Relaxed crystal structures

K2Ca3Si3O10 (P-1), relaxed in r2SCAN:
{"group": "P-1", "cell": {"a": 5.664, "b": 7.39, "c": 11.899, "alpha": 85.72, "beta": 80.53, "gamma": 88.39}, "sites": [["K", "2i", 0.1687, 0.4409, 0.3503], ["K", "2i", 0.2786, 0.5401, 0.8751], ["Ca", "2i", 0.1723, 0.9712, 0.3609], ["Ca", "2i", 0.2092, 0.7448, 0.1249], ["Ca", "2i", 0.2697, 0.0041, 0.8424], ["Si", "2i", 0.247, 0.2291, 0.0795], ["Si", "2i", 0.3406, 0.3132, 0.6499], ["Si", "2i", 0.3622, 0.7549, 0.5899], ["O", "2i", 0.0813, 0.2386, 0.7043], ["O", "2i", 0.1074, 0.2163, 0.9696], ["O", "2i", 0.1201, 0.8318, 0.5499], ["O", "2i", 0.1292, 0.0702, 0.1751], ["O", "2i", 0.2125, 0.4333, 0.1248], ["O", "2i", 0.3243, 0.5373, 0.636], ["O", "2i", 0.4199, 0.2465, 0.5209], ["O", "2i", 0.4639, 0.7502, 0.2693], ["O", "2i", 0.4663, 0.8115, 0.9602], ["O", "2i", 0.4652, 0.8539, 0.6859]]}

BaCa3Zr4O12 (Im-3), relaxed in r2SCAN:
{"group": "Im-3", "cell": {"a": 8.141}, "sites": [["Ba", "2a", 0, 0, 0], ["Ca", "6b", 0, 0.5, 0.5], ["Zr", "8c", 0.25, 0.25, 0.25], ["O", "24g", 0, 0.2936, 0.2018]]}

BaCa3Zr4O12 (R3), relaxed in r2SCAN:
{"group": "R3", "cell": {"a": 11.519, "c": 7.035}, "sites": [["Ba", "3a", 0, 0, 0], ["Ca", "9b", 0.0157, 0.4805, 0.0307], ["Zr", "3a", 0, 0, 0.503], ["Zr", "9b", 0.1588, 0.8251, 0.8381], ["O", "9b", 0.0298, 0.2685, 0.0543], ["O", "9b", 0.0388, 0.1701, 0.6571], ["O", "9b", 0.1106, 0.7009, 0.5971], ["O", "9b", 0.1604, 0.1277, 0.3182]]}

BaCa3Zr4O12 (R-3), relaxed in r2SCAN:
{"group": "R-3", "cell": {"a": 11.516, "c": 14.088}, "sites": [["Ba", "6c", 0, 0, 0.2509], ["Ca", "18f", 0.8528, 0.1794, 0.9239], ["Zr", "3a", 0, 0, 0], ["Zr", "3b", 0, 0, 0.5], ["Zr", "9e", 0.5, 0, 0], ["Zr", "9d", 0.5, 0, 0.5], ["O", "18f", 0.8338, 0.9647, 0.9167], ["O", "18f", 0.032, 0.7594, 0.7185], ["O", "18f", 0.9708, 0.2248, 0.78], ["O", "18f", 0.1641, 0.0375, 0.5865]]}

BaCaZr2O6 (Pmn21), relaxed in r2SCAN:
{"group": "Pmn2_1", "cell": {"a": 8.187, "b": 5.877, "c": 5.795}, "sites": [["Ca", "2a", 0, 0.7991, 0.99], ["Ba", "2a", 0, 0.2567, 0.511], ["Zr", "4b", 0.2487, 0.7444, 0.5082], ["O", "2a", 0, 0.2196, 0.0615], ["O", "2a", 0, 0.7409, 0.4059], ["O", "4b", 0.2141, 0.0078, 0.7531], ["O", "4b", 0.201, 0.5397, 0.8019]]}

BaCaZr2O6 (P42mc), relaxed in r2SCAN:
{"group": "P4_2mc", "cell": {"a": 8.23, "c": 8.239}, "sites": [["Ba", "2a", 0, 0, 0.243], ["Ba", "2b", 0.5, 0.5, 0.2746], ["Ca", "2c", 0, 0.5, 0.3159], ["Ca", "2c", 0, 0.5, 0.7589], ["Zr", "8f", 0.2465, 0.2545, 0.0135], ["O", "4d", 0.2155, 0, 0.4739], ["O", "4e", 0.28, 0.5, 0.5365], ["O", "4d", 0.292, 0, 0.0516], ["O", "4e", 0.2171, 0.5, 0.953], ["O", "8f", 0.2064, 0.2928, 0.2591]]}

SrCaZr2O6 (Pmn21), relaxed in r2SCAN:
{"group": "Pmn2_1", "cell": {"a": 8.103, "b": 5.815, "c": 5.689}, "sites": [["Ca", "2a", 0, 0.8018, 0.988], ["Sr", "2a", 0, 0.2827, 0.5108], ["Zr", "4b", 0.2492, 0.7475, 0.5027], ["O", "2a", 0, 0.215, 0.0825], ["O", "2a", 0, 0.7247, 0.3973], ["O", "4b", 0.2034, 0.0334, 0.7194], ["O", "4b", 0.1977, 0.5495, 0.8048]]}

SrCaZr2O6 (P42mc), relaxed in PBEsol:
{"group": "P4_2mc", "cell": {"a": 8.081, "c": 8.106}, "sites": [["Sr", "2a", 0, 0, 0.238], ["Sr", "2b", 0.5, 0.5, 0.2827], ["Ca", "2c", 0, 0.5, 0.3157], ["Ca", "2c", 0, 0.5, 0.7563], ["Zr", "8f", 0.2462, 0.255, 0.0133], ["O", "4d", 0.1973, 0, 0.4715], ["O", "4e", 0.2977, 0.5, 0.5408], ["O", "4d", 0.2971, 0, 0.0573], ["O", "4e", 0.2141, 0.5, 0.9426], ["O", "8f", 0.2018, 0.2966, 0.2592]]}

BaCaHf2O6 (P42mc), relaxed in PBEsol:
{"group": "P4_2mc", "cell": {"a": 8.148, "c": 8.15}, "sites": [["Ba", "2a", 0, 0, 0.244], ["Ba", "2b", 0.5, 0.5, 0.2755], ["Ca", "2c", 0, 0.5, 0.314], ["Ca", "2c", 0, 0.5, 0.7603], ["Hf", "8f", 0.2469, 0.2539, 0.0137], ["O", "4d", 0.2154, 0, 0.4763], ["O", "4e", 0.2797, 0.5, 0.5378], ["O", "4d", 0.2915, 0, 0.0522], ["O", "4e", 0.2172, 0.5, 0.9565], ["O", "8f", 0.2074, 0.2916, 0.2609]]}

SrCaZr2O6 (P42mc), relaxed in r2SCAN:
{"group": "P4_2mc", "cell": {"a": 8.123, "c": 8.146}, "sites": [["Sr", "2a", 0, 0, 0.238], ["Sr", "2b", 0.5, 0.5, 0.2819], ["Ca", "2c", 0, 0.5, 0.314], ["Ca", "2c", 0, 0.5, 0.7565], ["Zr", "8f", 0.2462, 0.2548, 0.013], ["O", "4d", 0.1991, 0, 0.4714], ["O", "4e", 0.2964, 0.5, 0.5404], ["O", "4d", 0.2962, 0, 0.0567], ["O", "4e", 0.2143, 0.5, 0.944], ["O", "8f", 0.2026, 0.296, 0.2588]]}

Ca3Hf2Ta2O12 (Pn-3), relaxed in r2SCAN:
{"group": "Pn-3", "origin": 2, "cell": {"a": 7.921}, "sites": [["Ca", "6d", 0.25, 0.75, 0.75], ["Hf", "4b", 0, 0, 0], ["Ta", "4c", 0.5, 0.5, 0.5], ["O", "24h", 0.7444, 0.045, 0.966]]}

Ca3Zr2Ta2O12 (R3), relaxed in HSE06:
{"group": "R3", "cell": {"a": 11.23, "c": 13.74}, "sites": [["Ca", "9b", 0.8511, 0.1756, 0.9287], ["Ca", "9b", 0.8512, 0.1756, 0.4288], ["Zr", "3a", 0, 0, 0.0084], ["Zr", "9b", 0.5042, 0.0007, 0.0071], ["Ta", "3a", 0, 0, 0.5059], ["Ta", "9b", 0.5037, -0.0003, 0.5065], ["O", "9b", 0.8274, 0.9529, 0.9191], ["O", "9b", 0.0332, 0.7638, 0.7276], ["O", "9b", 0.9778, 0.2474, 0.7809], ["O", "9b", 0.1678, 0.0434, 0.5794], ["O", "9b", 0.1766, 0.0471, 0.0827], ["O", "9b", 0.9705, 0.2428, 0.2766], ["O", "9b", 0.0233, 0.7598, 0.2232], ["O", "9b", 0.836, 0.9576, 0.4243]]}

SrCa3Zr4O12 (P42mc), relaxed in PBEsol:
{"group": "P4_2mc", "cell": {"a": 8.053, "c": 8.05}, "sites": [["Sr", "2a", 0, 0, 0.236], ["Ca", "2b", 0.5, 0.5, 0.2857], ["Ca", "2c", 0, 0.5, 0.3126], ["Ca", "2c", 0, 0.5, 0.7557], ["Zr", "8f", 0.2486, 0.2573, 0.0111], ["O", "4d", 0.2017, 0, 0.4686], ["O", "4e", 0.3099, 0.5, 0.5439], ["O", "4d", 0.2991, 0, 0.0543], ["O", "4e", 0.2195, 0.5, 0.9322], ["O", "8f", 0.2013, 0.2999, 0.2573]]}

SrCaZr2O6 (Pmc21), relaxed in r2SCAN:
{"group": "Pmc2_1", "cell": {"a": 8.117, "b": 5.685, "c": 5.809}, "sites": [["Ca", "2a", 0, 0.7419, 0.055], ["Sr", "2b", 0.5, 0.7612, 0.9688], ["Zr", "4c", 0.2448, 0.2488, 0.0085], ["O", "2a", 0, 0.854, 0.4671], ["O", "2b", 0.5, 0.672, 0.5271], ["O", "4c", 0.1942, 0.4529, 0.3035], ["O", "4c", 0.2905, 0.0447, 0.714]]}

SrCaZr2O6 (P21/m), relaxed in r2SCAN:
{"group": "P2_1/m", "cell": {"a": 5.798, "b": 8.131, "c": 5.693, "beta": 89.84}, "sites": [["Ca", "2e", 0.0409, 0.25, 0.9922], ["Sr", "2e", 0.5393, 0.25, 0.5075], ["Zr", "2c", 0, 0, 0.5], ["Zr", "2b", 0.5, 0, 0], ["O", "2e", 0.4514, 0.25, 0.0779], ["O", "2e", 0.9895, 0.25, 0.4026], ["O", "4f", 0.2953, 0.0368, 0.7032], ["O", "4f", 0.7978, 0.0551, 0.7988]]}
